Relaxed structures from a DFT study of these cases:
- tetrakis(dimethylamido)hafnium adsorbed on a full inhibitor layer of 3-hexyne (bound by hexyne → C6H9* + ½ H2; 3.0 per nm²) on bare Pt(111)
- the reaction Hf(NMe2)4 → C8H23HfN4* + H* (by C-H scission; Hf(NMe2)4 = tetrakis(dimethylamido)hafnium) at a full inhibitor layer of 3-hexyne (bound by hexyne → C6H9* + ½ H2; 3.0 per nm²) on bare Pt(111)
- the reaction Hf(NMe2)4 → Hf(NMe2)3* + NMe2* (Hf(NMe2)4 = tetrakis(dimethylamido)hafnium) at a full inhibitor layer of 3-hexyne (bound by hexyne → C6H9* + ½ H2; 3.0 per nm²) on bare Pt(111)
- tetrakis(dimethylamido)hafnium adsorbed on a full inhibitor layer of 3-hexyne (bound by hexyne → C6H9* + ½ H2; 3.0 per nm²), less one molecule per cell, on bare Pt(111)
- the reaction Hf(NMe2)4 → C8H23HfN4* + H* (by C-H scission; Hf(NMe2)4 = tetrakis(dimethylamido)hafnium) at a full inhibitor layer of 3-hexyne (bound by hexyne → C6H9* + ½ H2; 3.0 per nm²), less one molecule per cell, on bare Pt(111)
- the reaction Hf(NMe2)4 → Hf(NMe2)3* + NMe2* (Hf(NMe2)4 = tetrakis(dimethylamido)hafnium) at a full inhibitor layer of 3-hexyne (bound by hexyne → C6H9* + ½ H2; 3.0 per nm²), less one molecule per cell, on bare Pt(111)

They can include metastable forms and reference structures, such as a clean host or a free molecule. Learned potentials proposed many of the starting structures, and made any amorphous part.

A slab (C38H69HfN4Pt100), relaxed in r2SCAN+rVV10 with the first 50 atoms held:
212
Lattice="13.878 0 0 -6.939 12.0187 0 0 0 30" pbc="T T F"
Pt 0 1.602 6
Pt 2.776 1.602 6
Pt 5.551 1.602 6
Pt 8.327 1.602 6
Pt 11.102 1.602 6
Pt -1.388 4.006 6
Pt 1.388 4.006 6
Pt 4.163 4.006 6
Pt 6.939 4.006 6
Pt 9.715 4.006 6
Pt -2.776 6.41 6
Pt 0 6.41 6
Pt 2.776 6.41 6
Pt 5.551 6.41 6
Pt 8.327 6.41 6
Pt -4.163 8.814 6
Pt -1.388 8.814 6
Pt 1.388 8.814 6
Pt 4.163 8.814 6
Pt 6.939 8.814 6
Pt -5.551 11.217 6
Pt -2.776 11.217 6
Pt 0 11.217 6
Pt 2.776 11.217 6
Pt 5.551 11.217 6
Pt 1.388 0.801 8.266
Pt 4.163 0.801 8.266
Pt 6.939 0.801 8.266
Pt 9.715 0.801 8.266
Pt 12.49 0.801 8.266
Pt 0 3.205 8.266
Pt 2.776 3.205 8.266
Pt 5.551 3.205 8.266
Pt 8.327 3.205 8.266
Pt 11.102 3.205 8.266
Pt -1.388 5.609 8.266
Pt 1.388 5.609 8.266
Pt 4.163 5.609 8.266
Pt 6.939 5.609 8.266
Pt 9.715 5.609 8.266
Pt -2.776 8.012 8.266
Pt 0 8.012 8.266
Pt 2.776 8.012 8.266
Pt 5.551 8.012 8.266
Pt 8.327 8.012 8.266
Pt -4.163 10.416 8.266
Pt -1.388 10.416 8.266
Pt 1.388 10.416 8.266
Pt 4.163 10.416 8.266
Pt 6.939 10.416 8.266
Pt 2.744 0.035 10.546
Pt 5.51 0.02 10.539
Pt 1.399 2.418 10.484
Pt 9.648 2.437 10.507
Pt -1.41 2.459 10.463
Pt 8.278 4.805 10.544
Pt 11.058 4.841 10.517
Pt -1.349 7.175 10.522
Pt 6.919 7.222 10.539
Pt 0.022 9.602 10.498
Pt 2.769 9.584 10.538
Pt 5.548 9.581 10.542
Pt 8.331 9.584 10.549
Pt -2.782 9.654 10.494
Pt 6.94 11.949 10.538
Pt 4.175 12.004 10.471
Pt 4.151 2.417 10.574
Pt 6.902 2.395 10.576
Pt 0.066 4.808 10.559
Pt 2.81 4.822 10.593
Pt 5.503 4.809 10.554
Pt 1.394 7.195 10.634
Pt 4.161 7.222 10.632
Pt 1.43 12.011 10.555
Pt -4.087 7.256 10.651
Pt -0.111 1.59 12.647
Pt 11.027 1.654 12.657
Pt -1.396 8.844 12.695
Pt -0.055 11.234 12.74
Pt -1.46 3.978 12.774
Pt 6.923 4.035 12.845
Pt 8.316 6.464 12.755
Pt 5.507 11.295 12.841
Pt 2.624 1.516 12.867
Pt 5.469 1.539 12.946
Pt 8.25 1.603 12.898
Pt 1.259 4.037 12.855
Pt 9.631 3.987 12.897
Pt 5.519 6.461 12.945
Pt 4.091 8.823 12.914
Pt -5.675 11.192 12.909
Pt -2.789 11.238 12.877
Pt 2.687 11.285 12.877
Pt 4.107 4.019 13.014
Pt -2.819 6.431 13.013
Pt -0.012 6.471 12.976
Pt 2.726 6.471 13.034
Pt -4.165 8.792 12.96
Pt 1.301 8.836 12.953
Pt 6.851 8.811 12.952
H 8.298 1.507 14.437
C 1.985 2.633 14.407
C 2.675 3.84 14.444
C -1.891 4.968 14.429
C 3.585 10.04 14.432
C 4.271 11.252 14.419
C 5.559 4.083 14.452
C 6.129 5.361 14.521
C -4.874 10.199 14.457
C -3.483 10.311 14.493
C -1.225 6.182 14.553
C 5.329 1.629 14.99
C 9.746 4.061 14.951
C 6.817 9.097 14.993
C 1.306 9.185 14.988
H 0.316 1.496 15.115
C 2.855 6.267 15.077
H 0.618 10.025 15.118
H 11.476 1.215 15.151
H 4.296 1.393 15.243
H 9.169 4.947 15.208
H 6.051 9.842 15.174
H 3.845 6.632 15.341
H 5.973 0.844 15.404
H 9.269 3.17 15.367
H -1.599 9.907 15.389
C 1.073 2.177 15.518
C 5.717 3.009 15.495
C 11.169 4.248 15.457
H 7.591 6.592 15.504
H 2.111 6.928 15.509
H 6.496 8.172 15.456
H 0.882 8.318 15.491
C 2.696 9.532 15.52
C 8.158 9.575 15.529
C 11.238 0.224 15.552
H 11.651 3.28 15.635
C 2.638 4.837 15.555
C 6.885 5.795 15.749
H -0.994 7.976 15.686
C -2.652 9.918 15.682
H 6.777 3.017 15.78
H 0.533 3.046 15.916
C -1.269 6.939 15.851
H -2.926 8.891 15.935
H 0.953 11.729 15.947
H 10.226 0.303 15.982
H 1.665 4.744 16.05
H 3.169 8.646 15.958
H 8.725 8.739 15.964
H 7.485 4.945 16.087
H 2.326 0.58 16.206
H -2.312 6.944 16.191
H 6.308 11.814 16.233
H 3.394 4.563 16.307
H -5.877 10.305 16.339
H 2.635 10.281 16.326
H 5.142 3.264 16.402
H -2.712 4.791 16.415
H 7.983 1.433 16.64
C 1.859 1.474 16.617
C 5.299 11.872 16.645
H 0.664 6.455 16.726
H 5.355 7.072 16.653
C 7.836 0.371 16.809
H -2.495 11.808 16.758
C 5.974 6.212 16.908
C -2.835 10.786 16.926
H 2.65 2.118 17.013
C -0.395 6.337 16.951
H -0.59 5.269 17.081
H 5.065 10.901 17.091
H 5.306 5.398 17.198
H -3.878 10.819 17.247
H 0.147 10.025 17.313
H 12.235 0.609 17.436
H 1.206 1.179 17.444
H 9.089 3.731 17.588
H -2.255 10.362 17.75
H 6.58 6.483 17.778
H -0.594 6.835 17.905
H 7.382 3.461 17.952
N 0.642 11.959 18.018
C 0.521 10.515 18.215
C 8.352 3.725 18.4
H 1.5 10.09 18.454
H 4.213 3.438 18.672
H 8.252 4.752 18.779
H 3.809 0.983 18.885
H -0.152 10.307 19.048
H 10.793 3.095 19.314
N 8.712 2.79 19.456
H 5.622 4.141 19.487
C 4.857 3.367 19.561
Hf 7.339 1.346 19.654
N 5.461 2.058 19.673
H 4.948 0.011 19.814
C 4.467 0.998 19.762
C 9.986 3.107 20.06
H 9.601 0.012 20.413
H 4.231 3.591 20.436
H 9.973 4.108 20.512
H 3.843 1.104 20.66
H 10.231 2.388 20.843
N 7.68 0.203 21.268
H 2.093 10.588 21.257
C 2.092 11.686 21.288
H 2.647 12.001 22.182
H 5.871 0.159 22.316
H -0.163 10.651 22.352
C -0.067 11.747 22.367
H 7.309 0.003 23.336

A slab (C30H45Pt100), relaxed in r2SCAN+rVV10 with the first 50 atoms held:
175
Lattice="13.878 0 0 -6.939 12.0187 0 0 0 25" pbc="T T F"
Pt 0 1.602 6
Pt 2.776 1.602 6
Pt 5.551 1.602 6
Pt 8.327 1.602 6
Pt 11.102 1.602 6
Pt -1.388 4.006 6
Pt 1.388 4.006 6
Pt 4.163 4.006 6
Pt 6.939 4.006 6
Pt 9.715 4.006 6
Pt -2.776 6.41 6
Pt 0 6.41 6
Pt 2.776 6.41 6
Pt 5.551 6.41 6
Pt 8.327 6.41 6
Pt -4.163 8.814 6
Pt -1.388 8.814 6
Pt 1.388 8.814 6
Pt 4.163 8.814 6
Pt 6.939 8.814 6
Pt -5.551 11.217 6
Pt -2.776 11.217 6
Pt 0 11.217 6
Pt 2.776 11.217 6
Pt 5.551 11.217 6
Pt 1.388 0.801 8.266
Pt 4.163 0.801 8.266
Pt 6.939 0.801 8.266
Pt 9.715 0.801 8.266
Pt 12.49 0.801 8.266
Pt 0 3.205 8.266
Pt 2.776 3.205 8.266
Pt 5.551 3.205 8.266
Pt 8.327 3.205 8.266
Pt 11.102 3.205 8.266
Pt -1.388 5.609 8.266
Pt 1.388 5.609 8.266
Pt 4.163 5.609 8.266
Pt 6.939 5.609 8.266
Pt 9.715 5.609 8.266
Pt -2.776 8.012 8.266
Pt 0 8.012 8.266
Pt 2.776 8.012 8.266
Pt 5.551 8.012 8.266
Pt 8.327 8.012 8.266
Pt -4.163 10.416 8.266
Pt -1.388 10.416 8.266
Pt 1.388 10.416 8.266
Pt 4.163 10.416 8.266
Pt 6.939 10.416 8.266
Pt 2.742 0.036 10.544
Pt 5.508 0.023 10.529
Pt 1.397 2.419 10.488
Pt 6.886 2.413 10.54
Pt 9.67 2.438 10.478
Pt -1.404 2.459 10.462
Pt 8.279 4.805 10.538
Pt 11.063 4.847 10.521
Pt -1.353 7.176 10.526
Pt 6.917 7.22 10.544
Pt 0.021 9.592 10.5
Pt 2.772 9.57 10.548
Pt 5.546 9.577 10.547
Pt 8.329 9.584 10.548
Pt -2.781 9.654 10.494
Pt 6.937 11.949 10.538
Pt 1.432 11.989 10.531
Pt 4.177 11.994 10.471
Pt 4.142 2.424 10.578
Pt 0.066 4.811 10.564
Pt 2.806 4.827 10.598
Pt 5.498 4.82 10.562
Pt 1.39 7.195 10.641
Pt 4.161 7.221 10.642
Pt -4.092 7.256 10.65
Pt -0.111 1.586 12.649
Pt 8.253 1.605 12.749
Pt 11.025 1.641 12.654
Pt -1.399 8.849 12.698
Pt -0.05 11.246 12.728
Pt -1.462 3.974 12.775
Pt 8.313 6.456 12.757
Pt 5.51 11.285 12.848
Pt 2.64 1.528 12.871
Pt 5.502 1.542 12.939
Pt 1.26 4.037 12.863
Pt 6.931 4.028 12.851
Pt 9.628 3.963 12.882
Pt 4.085 8.824 12.931
Pt -5.666 11.195 12.905
Pt -2.787 11.249 12.872
Pt 2.682 11.293 12.886
Pt 4.116 4.018 13.024
Pt -2.831 6.423 13.019
Pt -0.025 6.47 12.99
Pt 2.713 6.478 13.035
Pt 5.512 6.456 12.968
Pt -4.166 8.792 12.952
Pt 1.287 8.849 12.983
Pt 6.851 8.809 12.955
C 2.001 2.633 14.418
C -1.925 4.96 14.426
C 3.576 10.05 14.443
C 4.264 11.262 14.419
C 2.68 3.847 14.452
C 5.576 4.067 14.463
C 6.137 5.35 14.534
C -4.861 10.2 14.453
C -3.471 10.316 14.49
C -1.249 6.171 14.56
C 9.735 3.948 14.941
C 5.425 1.598 14.991
C 6.831 9.096 14.997
C 1.285 9.254 15.014
H 11.48 1.226 15.148
H 0.325 1.501 15.113
C 2.827 6.28 15.08
H 0.652 10.136 15.146
H 9.089 4.774 15.225
H 6.059 9.833 15.186
H 4.413 1.292 15.25
H 9.326 3.008 15.319
H -1.577 9.898 15.35
H 6.13 0.858 15.379
H 3.805 6.668 15.353
C 1.101 2.154 15.527
C 5.73 2.997 15.508
C 11.143 4.227 15.451
H 7.602 6.579 15.516
H 2.062 6.928 15.496
H 6.523 8.165 15.455
H 0.828 8.412 15.53
C 2.689 9.55 15.538
C 8.172 9.581 15.527
C 11.235 0.238 15.551
C 2.637 4.846 15.559
H 11.672 3.291 15.662
H -0.999 7.953 15.71
C -2.622 9.916 15.662
C 6.886 5.793 15.764
H 6.767 3.042 15.862
C -1.283 6.917 15.862
H -2.901 8.889 15.91
H 10.227 0.317 15.978
H 0.585 3.017 15.965
H 3.144 8.648 15.956
H 8.742 8.751 15.966
H 2.34 0.511 16.135
H 1.671 4.739 16.063
H 7.469 4.941 16.127
H -2.327 6.927 16.201
H 6.309 11.819 16.213
H 3.402 4.587 16.304
H -5.862 10.315 16.333
H 5.095 3.225 16.377
H 11.097 4.789 16.394
H 2.641 10.287 16.352
C 1.891 1.396 16.585
H 5.351 7.089 16.638
C 5.304 11.88 16.634
H 0.642 6.412 16.734
H -2.483 11.804 16.746
C 5.966 6.23 16.908
C -2.768 10.769 16.922
H 2.695 2.009 17.002
C -0.417 6.293 16.955
H -0.619 5.226 17.071
H 5.068 10.911 17.081
H 5.297 5.421 17.206
H -3.787 10.752 17.31
H 12.248 0.613 17.426
H 1.243 1.079 17.405
H -2.11 10.367 17.697
H 6.567 6.506 17.777
H -0.614 6.781 17.912

A slab (C38H69HfN4Pt100, net moment 0.5 μB), relaxed in r2SCAN+rVV10 with the first 50 atoms held:
212
Lattice="13.878 0 0 -6.939 12.0187 0 0 0 30" pbc="T T F"
Pt 0 1.602 6
Pt 2.776 1.602 6
Pt 5.551 1.602 6
Pt 8.327 1.602 6
Pt 11.102 1.602 6
Pt -1.388 4.006 6
Pt 1.388 4.006 6
Pt 4.163 4.006 6
Pt 6.939 4.006 6
Pt 9.715 4.006 6
Pt -2.776 6.41 6
Pt 0 6.41 6
Pt 2.776 6.41 6
Pt 5.551 6.41 6
Pt 8.327 6.41 6
Pt -4.163 8.814 6
Pt -1.388 8.814 6
Pt 1.388 8.814 6
Pt 4.163 8.814 6
Pt 6.939 8.814 6
Pt -5.551 11.217 6
Pt -2.776 11.217 6
Pt 0 11.217 6
Pt 2.776 11.217 6
Pt 5.551 11.217 6
Pt 1.388 0.801 8.266
Pt 4.163 0.801 8.266
Pt 6.939 0.801 8.266
Pt 9.715 0.801 8.266
Pt 12.49 0.801 8.266
Pt 0 3.205 8.266
Pt 2.776 3.205 8.266
Pt 5.551 3.205 8.266
Pt 8.327 3.205 8.266
Pt 11.102 3.205 8.266
Pt -1.388 5.609 8.266
Pt 1.388 5.609 8.266
Pt 4.163 5.609 8.266
Pt 6.939 5.609 8.266
Pt 9.715 5.609 8.266
Pt -2.776 8.012 8.266
Pt 0 8.012 8.266
Pt 2.776 8.012 8.266
Pt 5.551 8.012 8.266
Pt 8.327 8.012 8.266
Pt -4.163 10.416 8.266
Pt -1.388 10.416 8.266
Pt 1.388 10.416 8.266
Pt 4.163 10.416 8.266
Pt 6.939 10.416 8.266
Pt 2.744 0.035 10.545
Pt 5.51 0.02 10.537
Pt 1.398 2.419 10.483
Pt 9.647 2.436 10.508
Pt -1.412 2.458 10.463
Pt 8.277 4.804 10.544
Pt 11.058 4.84 10.517
Pt -1.349 7.176 10.522
Pt 6.919 7.22 10.538
Pt 0.022 9.602 10.499
Pt 2.769 9.584 10.539
Pt 5.549 9.579 10.541
Pt 8.332 9.583 10.548
Pt -2.781 9.653 10.494
Pt 6.94 11.949 10.536
Pt 4.175 12.004 10.471
Pt 4.15 2.417 10.572
Pt 6.902 2.394 10.577
Pt 0.064 4.809 10.559
Pt 2.809 4.824 10.592
Pt 5.503 4.808 10.555
Pt 1.393 7.196 10.634
Pt 4.16 7.221 10.632
Pt -4.088 7.255 10.65
Pt 1.43 12.01 10.556
Pt -0.112 1.587 12.645
Pt 11.026 1.651 12.659
Pt -1.396 8.845 12.697
Pt -0.056 11.234 12.739
Pt -1.462 3.976 12.774
Pt 6.922 4.03 12.846
Pt 8.316 6.46 12.755
Pt 5.51 11.29 12.836
Pt 2.622 1.519 12.866
Pt 5.466 1.538 12.943
Pt 8.248 1.599 12.903
Pt 1.255 4.039 12.854
Pt 9.629 3.983 12.899
Pt 5.519 6.457 12.948
Pt 4.092 8.823 12.913
Pt 6.853 8.808 12.946
Pt -5.672 11.19 12.907
Pt -2.791 11.238 12.876
Pt 2.689 11.284 12.878
Pt 4.105 4.018 13.014
Pt -2.819 6.428 13.009
Pt -0.013 6.473 12.976
Pt 2.725 6.473 13.031
Pt -4.164 8.79 12.96
Pt 1.3 8.84 12.962
H 8.277 1.486 14.442
C 1.979 2.637 14.405
C 2.672 3.843 14.443
C -1.892 4.966 14.429
C 3.59 10.041 14.432
C 4.281 11.251 14.417
C 5.556 4.076 14.452
C 6.129 5.353 14.522
C -4.871 10.195 14.455
C -3.481 10.315 14.496
C -1.228 6.182 14.552
C 5.319 1.622 14.99
C 9.743 4.063 14.954
C 6.823 9.084 14.989
C 1.309 9.201 14.997
H 0.297 1.515 15.109
C 2.85 6.27 15.075
H 0.635 10.052 15.131
H 11.512 1.208 15.155
H 4.283 1.392 15.232
H 9.169 4.951 15.207
H 6.051 9.823 15.174
H 3.836 6.642 15.343
H 5.959 0.84 15.407
H 9.263 3.174 15.372
H 6.509 8.154 15.444
H -1.595 9.933 15.399
C 1.065 2.183 15.515
C 5.709 3.001 15.495
C 11.167 4.248 15.457
H 7.596 6.577 15.507
H 2.099 6.928 15.5
H 0.878 8.34 15.504
C 2.705 9.533 15.523
C 8.161 9.568 15.525
C 11.264 0.219 15.554
H 11.646 3.279 15.637
C 2.64 4.839 15.554
H -0.998 7.982 15.673
C -2.649 9.934 15.687
H 6.768 3.003 15.785
C 6.884 5.785 15.752
C -1.274 6.946 15.845
H 0.537 3.056 15.921
H -2.915 8.904 15.941
H 10.259 0.305 15.992
H 3.174 8.642 15.952
H 8.731 8.735 15.962
H 1.672 4.744 16.058
H 7.478 4.931 16.092
H 1.011 11.756 16.063
H 2.29 0.559 16.19
H -2.318 6.953 16.182
H 6.338 11.792 16.218
H 3.403 4.567 16.298
H -5.878 10.296 16.336
H 2.652 10.278 16.332
H 5.132 3.257 16.4
H -2.714 4.791 16.415
C 1.844 1.461 16.605
H 5.357 7.071 16.648
C 5.331 11.851 16.635
H 0.657 6.451 16.718
H 8.051 1.458 16.765
H -2.516 11.827 16.762
C 7.895 0.397 16.924
C 5.973 6.21 16.907
C -2.846 10.801 16.93
H 2.652 2.088 16.997
C -0.402 6.353 16.952
H -0.614 5.292 17.106
H 5.094 10.878 17.076
H 5.302 5.399 17.2
H -3.889 10.821 17.248
H 12.274 0.581 17.433
H 1.192 1.178 17.437
H 0.041 10.072 17.435
H 9.087 3.696 17.659
H 6.578 6.481 17.776
H -2.261 10.387 17.755
H -0.588 6.875 17.895
H 7.362 3.467 17.97
N 0.642 11.976 18.137
C 0.525 10.529 18.302
C 8.32 3.729 18.445
H 1.516 10.076 18.411
H 4.156 3.411 18.636
H 8.226 4.77 18.786
H 3.748 0.957 18.885
H -0.054 10.299 19.198
N 8.621 2.826 19.544
H 10.712 3.099 19.492
C 4.773 3.357 19.545
H 5.54 4.13 19.478
Hf 7.266 1.356 19.727
N 5.376 2.052 19.699
C 4.382 0.993 19.779
H 4.866 0.009 19.865
C 9.869 3.149 20.196
H 4.121 3.599 20.396
H 2.544 11.98 20.549
H 9.851 4.166 20.612
H 3.731 1.112 20.657
H 10.065 2.455 21.015
N 7.573 0.268 21.39
C 1.962 11.701 21.439
H 1.92 10.603 21.461
H 9.468 0.018 22.318
H 5.764 0.35 22.435
C -0.186 11.917 22.52
H -0.311 10.826 22.587
H 7.198 0.234 23.466

A slab (C32H60HfN4Pt100), relaxed in r2SCAN+rVV10 with the first 50 atoms held:
197
Lattice="13.878 0 0 -6.939 12.0187 0 0 0 30" pbc="T T F"
Pt 0 1.602 6
Pt 2.776 1.602 6
Pt 5.551 1.602 6
Pt 8.327 1.602 6
Pt 11.102 1.602 6
Pt -1.388 4.006 6
Pt 1.388 4.006 6
Pt 4.163 4.006 6
Pt 6.939 4.006 6
Pt 9.715 4.006 6
Pt -2.776 6.41 6
Pt 0 6.41 6
Pt 2.776 6.41 6
Pt 5.551 6.41 6
Pt 8.327 6.41 6
Pt -4.163 8.814 6
Pt -1.388 8.814 6
Pt 1.388 8.814 6
Pt 4.163 8.814 6
Pt 6.939 8.814 6
Pt -5.551 11.217 6
Pt -2.776 11.217 6
Pt 0 11.217 6
Pt 2.776 11.217 6
Pt 5.551 11.217 6
Pt 1.388 0.801 8.266
Pt 4.163 0.801 8.266
Pt 6.939 0.801 8.266
Pt 9.715 0.801 8.266
Pt 12.49 0.801 8.266
Pt 0 3.205 8.266
Pt 2.776 3.205 8.266
Pt 5.551 3.205 8.266
Pt 8.327 3.205 8.266
Pt 11.102 3.205 8.266
Pt -1.388 5.609 8.266
Pt 1.388 5.609 8.266
Pt 4.163 5.609 8.266
Pt 6.939 5.609 8.266
Pt 9.715 5.609 8.266
Pt -2.776 8.012 8.266
Pt 0 8.012 8.266
Pt 2.776 8.012 8.266
Pt 5.551 8.012 8.266
Pt 8.327 8.012 8.266
Pt -4.163 10.416 8.266
Pt -1.388 10.416 8.266
Pt 1.388 10.416 8.266
Pt 4.163 10.416 8.266
Pt 6.939 10.416 8.266
Pt 11.125 0.002 10.496
Pt 1.377 2.437 10.504
Pt 4.128 2.426 10.506
Pt 6.907 2.388 10.478
Pt 9.679 2.443 10.493
Pt -1.398 2.463 10.496
Pt -2.794 4.838 10.533
Pt 5.485 4.826 10.515
Pt 8.302 4.825 10.51
Pt 2.754 4.87 10.547
Pt -1.373 7.197 10.536
Pt 6.921 7.232 10.504
Pt -2.808 9.639 10.496
Pt -0.004 9.607 10.519
Pt 2.746 9.623 10.548
Pt 8.309 9.61 10.545
Pt -1.451 12.006 10.523
Pt 2.728 0.037 10.56
Pt 0.043 4.821 10.603
Pt -4.121 7.222 10.587
Pt 4.098 7.277 10.569
Pt 5.542 9.605 10.551
Pt 1.42 12 10.556
Pt 6.953 11.969 10.612
Pt 1.351 7.226 10.651
Pt -0.099 1.654 12.724
Pt 11.017 1.687 12.696
Pt -1.472 8.91 12.732
Pt 2.693 1.644 12.843
Pt 8.218 1.648 12.781
Pt 5.492 1.663 12.769
Pt 6.844 4.035 12.757
Pt 5.487 6.447 12.763
Pt 8.21 6.403 12.776
Pt -4.27 8.778 12.822
Pt -0.092 11.302 12.763
Pt -1.481 4.026 12.851
Pt 9.56 3.993 12.891
Pt 1.28 4.093 12.947
Pt 4.128 4.084 12.858
Pt -2.915 6.464 12.947
Pt 6.819 8.793 12.942
Pt 4.071 8.878 12.905
Pt -2.802 11.295 12.903
Pt 2.669 11.341 12.911
Pt 5.543 11.314 12.888
Pt -0.064 6.519 12.994
Pt 2.719 6.528 13.004
Pt 1.255 8.894 12.987
Pt -5.631 11.268 13.045
C 2.89 3.935 14.422
C -2.049 5.108 14.431
C -4.728 9.87 14.432
C 3.566 10.089 14.438
C 4.296 11.276 14.444
C 2.204 2.726 14.455
C -1.381 6.332 14.509
C -3.88 10.968 14.546
C 9.607 4.032 14.953
C 2.99 6.366 15.045
C 6.928 8.824 15.005
C 1.276 9.267 15.022
H 11.539 1.219 15.23
H 8.849 4.763 15.228
H 0.619 10.128 15.172
H -0.544 2.597 15.283
H 9.311 3.049 15.327
H 3.924 6.881 15.275
H 6.199 9.574 15.307
H 6.612 7.851 15.377
H -1.164 8.237 15.45
H 7.239 2.092 15.463
C 10.973 4.465 15.481
C 3.004 4.921 15.534
H 2.162 6.912 15.49
H 0.849 8.404 15.526
C 8.326 9.203 15.496
C 2.678 9.589 15.533
C 11.308 0.215 15.601
H 1.341 1.12 15.551
H 5.807 5.798 15.555
H 3.803 0.597 15.693
H 6.123 0.744 15.678
C 1.523 2.186 15.686
C -1.453 7.221 15.721
H 5.535 2.404 15.807
H 6.801 4.367 15.776
H 8.871 8.3 15.8
H -1.56 10.613 15.803
C -3.49 11.597 15.848
H 11.522 3.6 15.864
C 0.199 2.854 16.042
H -2.501 7.28 16.039
H 3.145 8.702 15.97
H 10.32 0.273 16.072
C 6.379 1.742 16.061
H 0.272 3.943 16.06
H 3.93 4.707 16.086
H 2.184 4.75 16.241
H 6.41 11.784 16.163
H 10.843 5.155 16.327
C 6.481 5.289 16.267
H 2.621 10.339 16.334
H 7.367 5.936 16.379
H -5.624 9.852 16.383
H 2.24 2.301 16.51
H 0.436 6.528 16.547
C -2.392 10.747 16.498
H -4.355 11.639 16.519
C 5.419 11.802 16.624
H -2.77 9.758 16.765
C -0.594 6.693 16.871
H -0.15 2.507 17.018
H 5.206 10.803 17.012
H -0.976 5.741 17.244
H 8.66 1.127 17.316
H -2.016 11.237 17.399
H 12.378 0.479 17.465
N 6.65 1.741 17.486
N 5.854 5.02 17.539
H 0.562 11.828 17.54
H 4.645 6.762 17.639
H -0.582 7.405 17.699
C 7.728 0.847 17.832
C 5.441 6.241 18.198
H 6.279 6.948 18.299
Hf 5.624 3.2 18.45
H 1.772 3.604 18.421
H 2.251 1.176 18.452
N 3.663 2.719 18.797
H 3.063 4.737 18.832
H 3.889 0.633 18.855
H 7.914 0.868 18.907
C 2.667 3.74 19.049
C 3.139 1.398 19.066
H 5.062 6.037 19.205
H 8.134 4.211 19.413
H 2.831 1.289 20.118
H 2.328 3.731 20.097
N 6.423 3.368 20.305
C 7.741 3.966 20.406
H 8.459 3.288 20.89
H 7.724 4.899 20.99
H 4.879 2.609 21.494
C 5.871 3.051 21.601
H 6.505 2.339 22.15
H 5.776 3.947 22.233
